Relaxed structures from a DFT study of Mo on W's site beside a vacancy of S in free-standing monolayer 2H-WS2

They can include metastable forms and reference structures, such as a clean host or a free molecule. Learned potentials proposed many of the starting structures, and made any amorphous part.

A slab (MoS161W80), relaxed in r2SCAN+rVV10:
242
Lattice="28.5298 0 0 -14.2649 24.7075 0 0 0 19" pbc="T T F"
S 0 1.83 7.832
S 3.158 1.847 7.922
S 25.372 1.847 7.922
S -1.599 4.564 7.918
S 1.599 4.564 7.918
S -12.7 23.789 7.929
S 12.7 23.789 7.929
S 6.336 1.836 7.989
S 9.508 1.834 8.018
S 12.68 1.833 8.031
S 15.85 1.833 8.031
S 19.022 1.834 8.018
S 22.194 1.836 7.989
S 4.759 4.577 7.984
S 7.926 4.577 8.015
S 11.095 4.578 8.032
S 14.265 4.578 8.037
S 17.434 4.578 8.032
S 20.603 4.578 8.015
S 23.77 4.577 7.984
S -3.175 7.317 7.987
S 0 7.327 7.965
S 3.175 7.317 7.987
S 6.343 7.321 8.014
S 9.511 7.322 8.032
S 12.68 7.322 8.041
S 15.849 7.322 8.041
S 19.018 7.322 8.032
S 22.187 7.321 8.014
S -4.758 10.064 8.017
S -1.588 10.068 8.001
S 1.588 10.068 8.001
S 4.758 10.064 8.017
S 7.927 10.066 8.031
S 11.096 10.066 8.04
S 14.265 10.066 8.044
S 17.434 10.066 8.041
S 20.602 10.066 8.031
S -6.343 12.81 8.029
S -3.172 12.812 8.021
S 0 12.813 8.016
S 3.172 12.812 8.02
S 6.343 12.81 8.029
S 9.512 12.811 8.037
S 12.681 12.811 8.041
S 15.849 12.811 8.041
S 19.018 12.81 8.037
S -7.928 15.556 8.03
S -4.757 15.556 8.027
S -1.586 15.557 8.025
S 1.586 15.557 8.025
S 4.757 15.556 8.027
S 7.928 15.556 8.03
S 11.097 15.555 8.032
S 14.265 15.555 8.032
S 17.433 15.555 8.032
S -9.513 18.301 8.018
S -6.341 18.301 8.022
S -3.17 18.302 8.025
S 0 18.303 8.026
S 3.17 18.302 8.025
S 6.341 18.301 8.022
S 9.513 18.301 8.018
S 12.681 18.3 8.015
S 15.849 18.3 8.016
S -11.1 21.046 7.991
S -7.925 21.045 8.003
S -4.754 21.047 8.018
S -1.585 21.049 8.025
S 1.585 21.049 8.025
S 4.754 21.047 8.017
S 7.925 21.045 8.003
S 11.1 21.046 7.991
S 14.265 21.045 7.987
S -9.507 23.791 7.97
S -6.338 23.794 8.003
S -3.169 23.795 8.022
S 0 23.795 8.028
S 3.169 23.795 8.022
S 6.338 23.794 8.003
S 9.507 23.791 7.97
Mo 0 0.078 9.444
W -1.514 2.714 9.429
W 1.514 2.714 9.43
W 3.134 0.014 9.493
W 6.324 0.006 9.548
W 22.206 0.007 9.548
W 25.395 0.014 9.493
W 4.725 2.743 9.532
W 23.805 2.743 9.533
W -3.156 5.469 9.531
W 0 5.456 9.487
W 3.156 5.469 9.531
W -1.582 8.22 9.545
W 1.582 8.22 9.545
W -12.691 21.988 9.535
W -9.521 21.973 9.549
W 9.521 21.973 9.549
W 12.691 21.988 9.535
W 9.501 0.002 9.577
W 12.677 0.001 9.589
W 15.853 0.001 9.589
W 19.029 0.002 9.577
W 7.909 2.744 9.571
W 11.088 2.745 9.59
W 14.265 2.745 9.596
W 17.442 2.745 9.59
W 20.621 2.744 9.571
W 6.329 5.484 9.567
W 9.503 5.488 9.589
W 12.678 5.489 9.6
W 15.852 5.489 9.6
W 19.027 5.488 9.59
W 22.201 5.484 9.568
W -4.746 8.224 9.569
W 4.746 8.224 9.569
W 7.919 8.232 9.589
W 11.092 8.234 9.601
W 14.265 8.235 9.605
W 17.438 8.234 9.601
W 20.611 8.232 9.589
W -6.336 10.976 9.589
W -3.167 10.974 9.575
W 0 10.972 9.567
W 3.167 10.974 9.575
W 6.336 10.976 9.588
W 9.508 10.98 9.599
W 12.679 10.982 9.605
W 15.851 10.982 9.605
W 19.022 10.98 9.599
W -7.925 13.727 9.595
W -4.754 13.724 9.588
W -1.585 13.723 9.583
W 1.585 13.723 9.582
W 4.754 13.724 9.588
W 7.925 13.727 9.595
W 11.095 13.729 9.599
W 14.265 13.73 9.601
W 17.435 13.729 9.6
W -9.512 16.477 9.589
W -6.342 16.474 9.589
W -3.171 16.472 9.588
W 0 16.471 9.587
W 3.171 16.472 9.588
W 6.342 16.474 9.589
W 9.512 16.477 9.589
W 12.681 16.479 9.59
W 15.849 16.479 9.59
W -11.101 19.23 9.571
W -7.93 19.223 9.577
W -4.758 19.22 9.584
W -1.586 19.218 9.588
W 1.586 19.218 9.588
W 4.758 19.22 9.584
W 7.93 19.224 9.577
W 11.101 19.23 9.571
W 14.265 19.231 9.569
W -6.348 21.967 9.569
W -3.174 21.965 9.584
W 0 21.964 9.589
W 3.174 21.965 9.584
W 6.348 21.967 9.569
S 3.057 1.83 11.044
S 25.473 1.83 11.044
S -1.53 4.489 11.045
S 1.53 4.489 11.045
S 6.296 1.83 11.113
S 9.489 1.829 11.141
S 19.04 1.829 11.141
S 22.234 1.83 11.113
S 4.723 4.558 11.109
S 7.904 4.568 11.139
S 20.626 4.568 11.139
S 23.807 4.558 11.109
S -3.148 7.287 11.111
S 0 7.27 11.084
S 3.148 7.287 11.111
S 6.323 7.308 11.138
S 22.207 7.308 11.138
S -1.579 10.041 11.124
S 1.579 10.041 11.123
S -4.744 10.05 11.14
S 4.744 10.05 11.14
S -3.166 12.801 11.144
S 0 12.797 11.139
S 3.166 12.801 11.144
S -1.585 15.552 11.148
S 1.585 15.552 11.148
S -9.518 18.319 11.141
S -6.347 18.31 11.145
S -3.174 18.304 11.149
S 0 18.302 11.15
S 3.174 18.304 11.149
S 6.347 18.31 11.145
S 9.518 18.319 11.141
S 12.683 18.323 11.14
S 15.847 18.323 11.14
S -1.589 21.05 11.149
S 1.589 21.05 11.149
S -11.112 21.082 11.114
S -7.943 21.065 11.126
S -4.767 21.054 11.141
S 4.767 21.054 11.141
S 7.943 21.065 11.126
S 11.112 21.082 11.114
S 14.265 21.084 11.111
S -9.554 23.818 11.088
S -6.365 23.801 11.126
S -3.181 23.795 11.146
S 3.181 23.795 11.146
S 6.365 23.801 11.126
S 9.554 23.818 11.088
S -12.725 23.878 11.052
S 12.725 23.879 11.052
S 12.674 1.829 11.154
S 15.856 1.829 11.154
S 11.085 4.572 11.156
S 14.265 4.573 11.161
S 17.445 4.572 11.156
S 9.499 7.315 11.156
S 12.676 7.318 11.165
S 15.854 7.318 11.165
S 19.031 7.315 11.156
S 7.916 10.06 11.155
S 11.09 10.065 11.164
S 14.265 10.066 11.168
S 17.439 10.065 11.165
S 20.614 10.06 11.155
S -6.336 12.807 11.153
S 6.336 12.807 11.153
S 9.507 12.813 11.16
S 12.679 12.816 11.164
S 15.851 12.816 11.165
S 19.023 12.813 11.16
S -7.926 15.562 11.153
S -4.755 15.556 11.151
S 4.756 15.556 11.15
S 7.926 15.562 11.153
S 11.096 15.567 11.155
S 14.265 15.569 11.156
S 17.434 15.567 11.156
S 0 23.794 11.151

A slab (MoS71W35, charge -1, net moment 1 μB), relaxed in rev-vdW-DF2:
107
Lattice="19.0394 0 0 -9.5197 16.4886 0 0 0 19" pbc="T T F"
S 0.001 1.815 7.839
S 3.15 1.849 7.944
S 15.891 1.85 7.944
S -1.599 4.578 7.925
S 1.599 4.58 7.924
S -7.92 15.548 7.906
S 7.919 15.547 7.904
S 6.338 1.839 7.995
S 9.52 1.838 8.011
S 12.702 1.839 7.995
S 4.76 4.579 7.993
S 7.932 4.578 8.014
S 11.108 4.578 8.014
S 14.28 4.579 7.993
S -3.177 7.326 7.986
S 0 7.349 7.958
S 3.177 7.326 7.985
S 6.346 7.323 8.007
S 9.52 7.321 8.014
S 12.693 7.323 8.008
S -4.76 10.072 7.998
S -1.589 10.084 7.987
S 1.589 10.084 7.986
S 4.76 10.072 7.997
S 7.932 10.067 8
S 11.108 10.067 8.001
S -6.342 12.814 7.978
S -3.172 12.827 7.989
S 0 12.831 7.993
S 3.171 12.826 7.989
S 6.341 12.814 7.978
S 9.52 12.811 7.971
S -4.757 15.575 7.973
S -1.586 15.58 7.997
S 1.585 15.58 7.996
S 4.756 15.575 7.972
Mo -0.003 0.009 9.411
W 3.136 0.007 9.509
W 15.903 0.006 9.509
W -1.475 2.753 9.462
W 1.476 2.756 9.46
W 0 5.49 9.502
W 3.154 5.484 9.55
W -7.936 13.754 9.529
W 7.935 13.754 9.529
W 6.335 0.004 9.563
W 9.52 0.002 9.577
W 12.704 0.004 9.562
W 4.726 2.745 9.552
W 7.922 2.745 9.583
W 11.118 2.744 9.583
W 14.313 2.745 9.553
W -3.154 5.483 9.55
W 6.336 5.491 9.581
W 9.52 5.491 9.59
W 12.704 5.491 9.581
W -4.752 8.239 9.574
W -1.584 8.243 9.552
W 1.584 8.243 9.551
W 4.752 8.24 9.574
W 7.93 8.242 9.584
W 11.109 8.242 9.584
W -6.346 10.995 9.569
W -3.173 10.995 9.567
W 0 10.995 9.563
W 3.173 10.995 9.566
W 6.346 10.995 9.568
W 9.52 10.995 9.565
W -4.766 13.746 9.554
W -1.589 13.745 9.568
W 1.589 13.745 9.567
W 4.766 13.746 9.553
S 3.04 1.84 11.071
S 6.307 1.829 11.142
S 12.732 1.829 11.142
S 15.999 1.839 11.071
S -1.518 4.52 11.092
S 1.519 4.521 11.092
S 4.727 4.566 11.137
S 14.313 4.565 11.138
S -3.152 7.31 11.134
S 0 7.303 11.108
S 3.153 7.31 11.134
S -4.757 10.079 11.144
S -1.584 10.071 11.134
S 1.584 10.071 11.134
S 4.756 10.079 11.144
S 7.933 10.086 11.147
S 11.106 10.086 11.148
S -6.361 12.847 11.127
S -3.183 12.833 11.138
S 0 12.826 11.14
S 3.183 12.833 11.137
S 6.36 12.847 11.126
S 9.519 12.851 11.115
S -7.989 15.64 11.065
S -4.802 15.592 11.112
S -1.599 15.576 11.144
S 1.599 15.576 11.143
S 4.801 15.591 11.111
S 7.987 15.638 11.066
S 9.52 1.83 11.155
S 7.922 4.575 11.159
S 11.118 4.575 11.16
S 6.335 7.325 11.155
S 9.52 7.328 11.161
S 12.704 7.325 11.155

A slab (MoS161W80, charge -1, net moment 1 μB), relaxed in r2SCAN+rVV10:
242
Lattice="28.5298 0 0 -14.2649 24.7075 0 0 0 19" pbc="T T F"
S 0 1.812 7.816
S 3.151 1.847 7.929
S 25.379 1.847 7.93
S -1.599 4.576 7.909
S 1.599 4.577 7.908
S -12.657 23.766 7.886
S 12.656 23.765 7.886
S 6.334 1.836 7.998
S 9.508 1.834 8.038
S 19.022 1.834 8.038
S 22.196 1.836 7.999
S 4.758 4.576 7.989
S 7.925 4.575 8.03
S 20.605 4.575 8.03
S 23.772 4.576 7.989
S -3.176 7.323 7.985
S 0 7.347 7.951
S 3.176 7.323 7.985
S 6.343 7.32 8.022
S 9.511 7.318 8.048
S 19.019 7.318 8.048
S 22.187 7.32 8.022
S -4.759 10.067 8.02
S -1.589 10.08 7.998
S 1.589 10.08 7.998
S 4.759 10.068 8.02
S 7.927 10.063 8.041
S 20.603 10.063 8.041
S -6.341 12.811 8.035
S -3.172 12.818 8.024
S 0 12.823 8.017
S 3.172 12.818 8.023
S 6.341 12.811 8.035
S 9.51 12.806 8.043
S 12.68 12.804 8.047
S 15.85 12.804 8.047
S 19.02 12.806 8.044
S 11.093 15.549 8.031
S 14.265 15.548 8.029
S 17.437 15.549 8.031
S -7.923 15.553 8.033
S -4.754 15.559 8.033
S -1.585 15.564 8.032
S 1.585 15.564 8.032
S 4.754 15.559 8.033
S 7.923 15.553 8.033
S -9.504 18.295 8.015
S -6.335 18.301 8.028
S -3.168 18.306 8.036
S 0 18.308 8.039
S 3.167 18.306 8.036
S 6.335 18.301 8.028
S 9.504 18.295 8.015
S 12.676 18.292 8.003
S 15.853 18.292 8.003
S -11.085 21.034 7.975
S -7.916 21.044 8.005
S -4.749 21.049 8.031
S 4.749 21.049 8.031
S 7.916 21.044 8.005
S 11.084 21.034 7.975
S 14.265 21.034 7.96
S -1.583 21.052 8.043
S 1.583 21.052 8.043
S -9.5 23.792 7.97
S -6.334 23.795 8.016
S -3.168 23.797 8.042
S 3.167 23.797 8.042
S 6.334 23.795 8.016
S 9.5 23.792 7.97
S 12.679 1.833 8.055
S 15.85 1.833 8.055
S 11.095 4.575 8.054
S 14.265 4.575 8.061
S 17.435 4.575 8.054
S 12.68 7.317 8.061
S 15.85 7.317 8.061
S 11.096 10.061 8.054
S 14.265 10.06 8.058
S 17.434 10.061 8.054
S 0 23.797 8.051
Mo -0.001 0.006 9.376
W -1.471 2.75 9.426
W 1.472 2.751 9.425
W 3.135 0.009 9.485
W 25.394 0.009 9.485
W 4.717 2.743 9.533
W 23.813 2.743 9.534
W -3.149 5.475 9.529
W 0 5.482 9.474
W 3.149 5.475 9.529
W -1.581 8.231 9.539
W 1.581 8.231 9.539
W 14.265 19.225 9.549
W -12.683 21.978 9.504
W -9.518 21.969 9.543
W 9.518 21.969 9.543
W 12.683 21.978 9.504
W 6.323 0.004 9.556
W 9.5 0.001 9.595
W 12.677 0.001 9.613
W 15.853 0.001 9.612
W 19.03 0.001 9.595
W 22.206 0.004 9.556
W 7.903 2.742 9.586
W 11.086 2.744 9.612
W 14.265 2.744 9.62
W 17.444 2.744 9.612
W 20.627 2.742 9.586
W 6.323 5.485 9.576
W 9.5 5.486 9.607
W 12.676 5.487 9.622
W 15.853 5.487 9.622
W 19.03 5.486 9.607
W 22.207 5.484 9.577
W -4.744 8.228 9.572
W 4.744 8.228 9.572
W 7.916 8.231 9.6
W 11.09 8.232 9.618
W 14.265 8.233 9.624
W 17.44 8.232 9.618
W 20.614 8.231 9.6
W -6.335 10.978 9.595
W -3.167 10.98 9.576
W 0 10.981 9.565
W 3.167 10.98 9.576
W 6.335 10.978 9.594
W 9.506 10.979 9.609
W 12.679 10.979 9.616
W 15.851 10.979 9.617
W 19.024 10.979 9.609
W -7.923 13.726 9.6
W -4.754 13.727 9.593
W -1.585 13.727 9.587
W 1.584 13.728 9.586
W 4.753 13.727 9.593
W 7.923 13.726 9.6
W 11.094 13.727 9.603
W 14.265 13.727 9.604
W 17.436 13.727 9.604
W -9.51 16.475 9.589
W -6.34 16.474 9.594
W -3.17 16.474 9.597
W 0 16.474 9.597
W 3.17 16.474 9.597
W 6.34 16.474 9.594
W 9.51 16.475 9.589
W 12.68 16.476 9.583
W 15.85 16.476 9.583
W -11.097 19.224 9.56
W -7.928 19.222 9.579
W -4.757 19.22 9.594
W -1.586 19.22 9.603
W 1.586 19.22 9.603
W 4.757 19.22 9.594
W 7.927 19.222 9.578
W 11.097 19.224 9.56
W -6.347 21.966 9.579
W -3.173 21.965 9.602
W 0 21.964 9.609
W 3.173 21.965 9.602
W 6.346 21.966 9.579
S 3.027 1.839 11.032
S 25.503 1.838 11.032
S -12.735 23.862 11.025
S 12.734 23.861 11.025
S 6.282 1.828 11.122
S 22.247 1.827 11.122
S -1.511 4.508 11.051
S 1.512 4.508 11.05
S 4.71 4.556 11.11
S 23.82 4.556 11.111
S -3.141 7.291 11.109
S 0 7.285 11.077
S 3.141 7.291 11.109
S 6.315 7.309 11.146
S 22.215 7.309 11.146
S -1.578 10.047 11.121
S 1.578 10.047 11.121
S -4.74 10.053 11.143
S 4.74 10.053 11.143
S -3.165 12.803 11.148
S 0 12.801 11.142
S 3.165 12.803 11.147
S -9.52 18.318 11.138
S 9.52 18.318 11.138
S 12.685 18.324 11.126
S 15.844 18.324 11.126
S -11.118 21.078 11.099
S -7.948 21.062 11.129
S 7.948 21.062 11.129
S 11.118 21.078 11.099
S 14.265 21.084 11.08
S -9.562 23.815 11.086
S -6.371 23.798 11.139
S 6.371 23.798 11.139
S 9.561 23.814 11.086
S 9.482 1.828 11.159
S 12.671 1.828 11.177
S 15.859 1.828 11.177
S 19.048 1.828 11.159
S 7.895 4.567 11.152
S 11.08 4.571 11.176
S 14.265 4.572 11.184
S 17.45 4.571 11.176
S 20.635 4.567 11.152
S 9.494 7.315 11.171
S 12.674 7.318 11.184
S 15.855 7.318 11.184
S 19.036 7.315 11.171
S 7.912 10.061 11.164
S 11.088 10.066 11.177
S 14.265 10.068 11.181
S 17.442 10.066 11.177
S 20.617 10.061 11.164
S -6.334 12.808 11.158
S 6.334 12.808 11.158
S 9.506 12.814 11.166
S 12.679 12.818 11.17
S 15.851 12.818 11.17
S 19.024 12.814 11.167
S -7.927 15.563 11.157
S -4.756 15.557 11.157
S -1.585 15.553 11.156
S 1.585 15.553 11.156
S 4.756 15.557 11.157
S 7.927 15.563 11.157
S 11.097 15.569 11.154
S 14.265 15.571 11.152
S 17.433 15.569 11.154
S -6.349 18.31 11.151
S -3.175 18.304 11.16
S 0 18.302 11.163
S 3.175 18.304 11.16
S 6.349 18.31 11.151
S -1.59 21.048 11.167
S 1.59 21.048 11.167
S -4.77 21.053 11.154
S 4.769 21.052 11.154
S -3.184 23.794 11.165
S 0 23.792 11.174
S 3.184 23.794 11.165
